Relaxed structures from a DFT study of these cases:
- a layer of atomic H on the Al/Ni-terminated NiAl(110) surface; 10.0 H atoms/nm²
- subsurface interstitial H under the Al/Ni-terminated NiAl(110) surface
- inward diffusion of H at the Al/Ni-terminated NiAl(110) surface
- outward diffusion of H at the Al/Ni-terminated NiAl(110) surface
- the transition state for diffusion of H into the Al/Ni-terminated NiAl(110) surface

They can include metastable forms, forms that only their symmetry keeps from distorting, and reference structures, such as a clean host or a free molecule. Many lattices were held, and may come from another functional. Learned potentials proposed many of the starting structures, and made any amorphous part.

A slab (36 Al, 7 H and 36 Ni atoms), relaxed in rev-vdW-DF2 with the first 24 atoms held:
79
Lattice="8.6358 0 0 -2.8786 8.1419 0 0 0 23.7" pbc="T T F"
Ni 0 0 5.5
Al 6.237 0.678 5.5
Ni 3.838 1.357 5.5
Al 1.439 2.035 5.5
Ni -0.96 2.714 5.5
Al 5.277 3.392 5.5
Ni 2.879 4.071 5.5
Al 0.48 4.75 5.5
Ni -1.919 5.428 5.5
Al 4.318 6.106 5.5
Ni 1.919 6.785 5.5
Al -0.48 7.463 5.5
Al 4.318 0 7.535
Ni 1.919 0.678 7.535
Al -0.48 1.357 7.535
Ni 5.757 2.035 7.535
Al 3.358 2.714 7.535
Ni 0.959 3.392 7.535
Al -1.439 4.071 7.535
Ni 4.798 4.75 7.535
Al 2.399 5.428 7.535
Ni 0 6.106 7.535
Al -2.399 6.785 7.535
Ni 3.838 7.463 7.535
Al 1.445 2.018 9.546
Al 0.473 4.766 9.544
Al 6.239 0.677 9.561
Ni 3.845 1.346 9.559
Ni 7.672 2.714 9.565
Al 5.274 3.393 9.563
Ni 2.873 4.069 9.58
Ni 6.708 5.43 9.565
Al 4.315 6.105 9.562
Ni 1.916 6.797 9.557
Al -0.483 7.463 9.571
Ni 5.755 8.134 9.567
Ni 0.867 3.364 11.474
Ni 1.928 0.685 11.59
Al 8.153 1.337 11.63
Ni 5.774 2.027 11.571
Al 3.387 2.69 11.607
Al 7.17 4.083 11.631
Ni 4.774 4.747 11.577
Al 2.398 5.463 11.605
Ni 0.005 6.103 11.582
Al -2.398 6.784 11.625
Ni 3.844 7.473 11.578
Al 1.439 8.141 11.629
H 1.911 3.73 12.632
Al 6.227 0.679 13.625
Al 1.429 1.999 13.646
Al 5.29 3.383 13.626
Al 0.447 4.771 13.646
Al 4.313 6.114 13.624
Al -0.48 7.462 13.623
Ni 3.823 1.36 13.701
Ni -0.949 2.71 13.692
Ni 6.696 5.445 13.707
Ni 1.913 6.776 13.702
Ni 5.751 8.124 13.717
Ni 2.945 4.09 13.809
Al 4.321 0.001 15.701
Ni 1.928 0.662 15.71
Al -0.483 1.366 15.7
Ni 5.773 2.034 15.689
Al 3.368 2.691 15.738
Ni 0.969 3.391 15.669
Al 7.196 4.065 15.692
Ni 4.797 4.755 15.698
Al 2.385 5.447 15.734
Ni -0.014 6.126 15.702
Al 6.231 6.778 15.715
Ni 3.843 7.467 15.692
H 6 0.591 16.612
H 1.201 1.955 16.603
H 5.06 3.31 16.615
H 0.707 4.83 16.601
H 4.595 6.205 16.628
H -0.774 7.355 16.645

A slab (36 Al, 7 H and 36 Ni atoms), relaxed in rev-vdW-DF2 with the first 24 atoms held:
79
Lattice="8.6358 0 0 -2.8786 8.1419 0 0 0 23.7" pbc="T T F"
Ni 0 0 5.5
Al 6.237 0.678 5.5
Ni 3.838 1.357 5.5
Al 1.439 2.035 5.5
Ni -0.96 2.714 5.5
Al 5.277 3.392 5.5
Ni 2.879 4.071 5.5
Al 0.48 4.75 5.5
Ni -1.919 5.428 5.5
Al 4.318 6.106 5.5
Ni 1.919 6.785 5.5
Al -0.48 7.463 5.5
Al 4.318 0 7.535
Ni 1.919 0.678 7.535
Al -0.48 1.357 7.535
Ni 5.757 2.035 7.535
Al 3.358 2.714 7.535
Ni 0.959 3.392 7.535
Al -1.439 4.071 7.535
Ni 4.798 4.75 7.535
Al 2.399 5.428 7.535
Ni 0 6.106 7.535
Al -2.399 6.785 7.535
Ni 3.838 7.463 7.535
Al 1.438 2.05 9.547
Al -0.471 7.45 9.547
Ni 0.007 0.002 9.578
Al 6.243 0.679 9.562
Ni 3.847 1.358 9.566
Ni -0.962 2.727 9.558
Al 5.278 3.394 9.561
Ni 2.883 4.08 9.568
Al 0.485 4.752 9.57
Ni -1.915 5.417 9.556
Al 4.322 6.109 9.562
Ni 1.928 6.784 9.566
Ni 2.023 0.711 11.486
Al 8.137 1.382 11.602
Ni 5.757 2.05 11.57
Al 3.372 2.735 11.632
Ni 0.965 3.388 11.581
Al -1.431 4.076 11.63
Ni 4.798 4.743 11.576
Al 2.402 5.433 11.627
Ni -0.001 6.114 11.582
Al 6.241 6.753 11.602
Ni 3.866 7.468 11.576
Al 1.474 8.135 11.63
H 0.96 0.338 12.628
Al 6.225 0.687 13.623
Al 1.448 2.074 13.647
Al 5.287 3.392 13.625
Al 0.483 4.749 13.626
Al 4.324 6.099 13.622
Al -0.445 7.442 13.643
Ni 3.827 1.356 13.704
Ni -0.945 2.704 13.688
Ni 2.889 4.087 13.708
Ni -1.914 5.444 13.699
Ni 1.939 6.776 13.711
Ni 5.696 8.123 13.818
Al 4.32 0 15.703
Ni 1.926 0.677 15.676
Al -0.489 1.389 15.736
Ni 5.764 2.038 15.687
Al 3.363 2.712 15.703
Ni 0.968 3.409 15.706
Al 7.197 4.064 15.688
Ni 4.796 4.75 15.688
Al 2.405 5.432 15.713
Ni 0.004 6.099 15.702
Al 6.245 6.76 15.737
Ni 3.84 7.463 15.698
H 5.993 0.591 16.617
H 1.207 1.952 16.608
H 5.047 3.31 16.607
H 0.76 4.853 16.632
H 4.547 6.182 16.627
H -0.723 7.376 16.617

A slab (36 Al, 7 H and 36 Ni atoms), relaxed in rev-vdW-DF2 with the first 24 atoms held:
79
Lattice="8.6358 0 0 -2.8786 8.1419 0 0 0 23.7" pbc="T T F"
Ni 0 0 5.5
Al 6.237 0.678 5.5
Ni 3.838 1.357 5.5
Al 1.439 2.035 5.5
Ni -0.96 2.714 5.5
Al 5.277 3.392 5.5
Ni 2.879 4.071 5.5
Al 0.48 4.75 5.5
Ni -1.919 5.428 5.5
Al 4.318 6.106 5.5
Ni 1.919 6.785 5.5
Al -0.48 7.463 5.5
Al 4.318 0 7.535
Ni 1.919 0.678 7.535
Al -0.48 1.357 7.535
Ni 5.757 2.035 7.535
Al 3.358 2.714 7.535
Ni 0.959 3.392 7.535
Al -1.439 4.071 7.535
Ni 4.798 4.75 7.535
Al 2.399 5.428 7.535
Ni 0 6.106 7.535
Al -2.399 6.785 7.535
Ni 3.838 7.463 7.535
Al 6.245 0.663 9.544
Al 5.279 3.393 9.544
Al 4.313 6.122 9.546
Ni 0.015 0.005 9.561
Ni 3.846 1.362 9.578
Al 1.444 2.037 9.561
Ni 7.673 2.715 9.577
Ni 2.884 4.07 9.577
Al 0.478 4.749 9.561
Ni 6.712 5.424 9.578
Ni 1.906 6.781 9.562
Al -0.479 7.465 9.562
Ni 1.932 0.676 11.582
Al -0.449 1.347 11.632
Ni 5.822 1.888 11.572
Al 3.337 2.707 11.633
Ni 0.965 3.395 11.57
H 5.28 3.393 11.634
Al -1.409 4.084 11.634
Ni 4.744 4.902 11.582
Al 2.375 5.439 11.634
Ni -0.001 6.114 11.573
Al -2.385 6.808 11.632
Ni 3.844 7.466 11.581
Al 1.435 8.124 11.633
Al 6.238 0.667 13.648
Al 1.435 2.039 13.628
Al 0.48 4.748 13.629
Al 4.311 6.121 13.648
Al -0.48 7.462 13.629
Ni 0.008 0 13.729
Ni 3.835 1.362 13.705
Ni 7.67 2.714 13.692
Al 5.277 3.392 13.674
Ni 2.886 4.068 13.699
Ni 6.71 5.429 13.703
Ni 1.91 6.784 13.725
Al 4.312 0.001 15.711
Ni 1.928 0.685 15.691
Al -0.483 1.369 15.708
Ni 5.768 2.029 15.708
Al 3.356 2.716 15.707
Ni 0.964 3.39 15.684
Al 7.197 4.065 15.698
Ni 4.789 4.764 15.71
Al 2.391 5.425 15.708
Ni -0.008 6.108 15.688
Al -2.395 6.781 15.712
Ni 3.842 7.462 15.708
H 5.979 0.58 16.63
H 1.193 1.953 16.614
H 5.027 3.308 16.613
H 0.723 4.834 16.608
H 4.6 6.213 16.641
H -0.732 7.372 16.618

A slab (36 Al, 7 H and 36 Ni atoms), relaxed in rev-vdW-DF2 with the first 24 atoms held:
79
Lattice="8.6358 0 0 -2.8786 8.1419 0 0 0 23.7" pbc="T T F"
Ni 0 0 5.5
Al 6.237 0.678 5.5
Ni 3.838 1.357 5.5
Al 1.439 2.035 5.5
Ni -0.96 2.714 5.5
Al 5.277 3.392 5.5
Ni 2.879 4.071 5.5
Al 0.48 4.75 5.5
Ni -1.919 5.428 5.5
Al 4.318 6.106 5.5
Ni 1.919 6.785 5.5
Al -0.48 7.463 5.5
Al 4.318 0 7.535
Ni 1.919 0.678 7.535
Al -0.48 1.357 7.535
Ni 5.757 2.035 7.535
Al 3.358 2.714 7.535
Ni 0.959 3.392 7.535
Al -1.439 4.071 7.535
Ni 4.798 4.75 7.535
Al 2.399 5.428 7.535
Ni 0 6.106 7.535
Al -2.399 6.785 7.535
Ni 3.838 7.463 7.535
Ni -0.002 0.009 9.561
Al 6.238 0.678 9.562
Ni 3.835 1.352 9.558
Al 1.439 2.035 9.562
Ni -0.96 2.714 9.571
Al 5.277 3.392 9.562
Ni 2.88 4.075 9.558
Al 0.478 4.75 9.562
Ni 6.718 5.418 9.561
Al 4.318 6.108 9.559
Ni 1.919 6.785 9.561
Al -0.48 7.462 9.56
Al 4.319 -0.001 11.611
Ni 1.921 0.67 11.576
Al -0.483 1.366 11.627
Ni 5.743 2.03 11.56
Al 3.359 2.714 11.609
Ni 0.974 3.397 11.56
Al -1.435 4.061 11.627
Ni 4.796 4.757 11.575
Al 2.398 5.429 11.61
Ni -0.003 6.114 11.578
Al -2.399 6.786 11.585
Ni 3.841 7.455 11.576
Al 6.219 0.691 13.617
Al 1.443 2.054 13.617
Al 5.275 3.374 13.615
Al 0.499 4.737 13.618
Al 4.299 6.1 13.617
Al -0.46 7.47 13.617
Ni 8.581 0.149 13.747
Ni 3.835 1.362 13.678
Ni -0.959 2.714 13.739
Ni 2.883 4.065 13.678
Ni -1.863 5.28 13.745
Ni 1.92 6.785 13.676
H 6.232 6.784 13.679
Al 4.322 0 15.662
Ni 1.92 0.674 15.683
Ni 5.744 2.033 15.701
Al 3.36 2.714 15.665
Ni 0.975 3.397 15.702
Ni 4.801 4.752 15.682
Al 2.399 5.429 15.662
Ni -0.001 6.111 15.681
Ni 3.841 7.461 15.681
Al -0.487 1.379 15.781
Al -1.429 4.052 15.78
Al -2.398 6.785 15.791
H 5.966 0.575 16.603
H 1.726 2.13 16.606
H 4.994 3.298 16.607
H 0.75 4.854 16.604
H 4.019 6 16.596
H -0.169 7.573 16.598

A slab (36 Al, 7 H and 36 Ni atoms), relaxed in rev-vdW-DF2 with the first 24 atoms held:
79
Lattice="8.6358 0 0 -2.8786 8.1419 0 0 0 23.7" pbc="T T F"
Ni 0 0 5.5
Al 6.237 0.678 5.5
Ni 3.838 1.357 5.5
Al 1.439 2.035 5.5
Ni -0.96 2.714 5.5
Al 5.277 3.392 5.5
Ni 2.879 4.071 5.5
Al 0.48 4.75 5.5
Ni -1.919 5.428 5.5
Al 4.318 6.106 5.5
Ni 1.919 6.785 5.5
Al -0.48 7.463 5.5
Al 4.318 0 7.535
Ni 1.919 0.678 7.535
Al -0.48 1.357 7.535
Ni 5.757 2.035 7.535
Al 3.358 2.714 7.535
Ni 0.959 3.392 7.535
Al -1.439 4.071 7.535
Ni 4.798 4.75 7.535
Al 2.399 5.428 7.535
Ni 0 6.106 7.535
Al -2.399 6.785 7.535
Ni 3.838 7.463 7.535
Ni -0.002 0.003 9.569
Al 6.236 0.678 9.558
Ni 3.838 1.359 9.56
Al 1.438 2.034 9.557
Ni -0.955 2.709 9.573
Al 5.279 3.394 9.564
Ni 2.88 4.068 9.56
Al 0.476 4.747 9.556
Ni 6.711 5.428 9.568
Al 4.316 6.107 9.565
Ni 1.908 6.782 9.57
Al -0.484 7.464 9.558
Al 4.318 0.004 11.616
Ni 1.925 0.686 11.563
Al -0.479 1.356 11.642
Ni 5.759 2.023 11.568
Al 3.359 2.713 11.61
Ni 0.965 3.388 11.558
Al -1.436 4.06 11.612
Ni 4.788 4.746 11.586
Al 2.4 5.427 11.61
Ni 0.014 6.113 11.563
Al 6.231 6.797 11.614
Ni 3.827 7.474 11.57
Al 6.249 0.683 13.628
Al 1.425 2.03 13.607
Al 5.279 3.368 13.608
Al 0.496 4.74 13.607
Ni -1.828 5.461 13.605
Al 4.299 6.124 13.61
Al -0.474 7.482 13.61
Ni 3.838 1.365 13.683
Ni 7.66 2.735 13.732
Ni 2.887 4.066 13.662
Ni 1.923 6.789 13.68
Ni 5.758 8.114 13.735
H 5.665 5.065 14.666
Al 4.324 0.003 15.657
Ni 1.928 0.686 15.674
Al 8.152 1.355 15.711
Ni 5.754 2.053 15.695
Al 3.343 2.711 15.669
Ni 0.966 3.381 15.664
Al 2.383 5.422 15.661
Ni -0.004 6.113 15.674
Ni 3.844 7.449 15.694
Al -1.419 4.076 15.77
Al -2.385 6.793 15.774
Ni 4.725 4.726 15.931
H 5.957 0.578 16.595
H 1.678 2.116 16.601
H 0.741 4.846 16.581
H -0.17 7.577 16.592
H 4.905 3.206 16.695
H 3.915 6.019 16.693
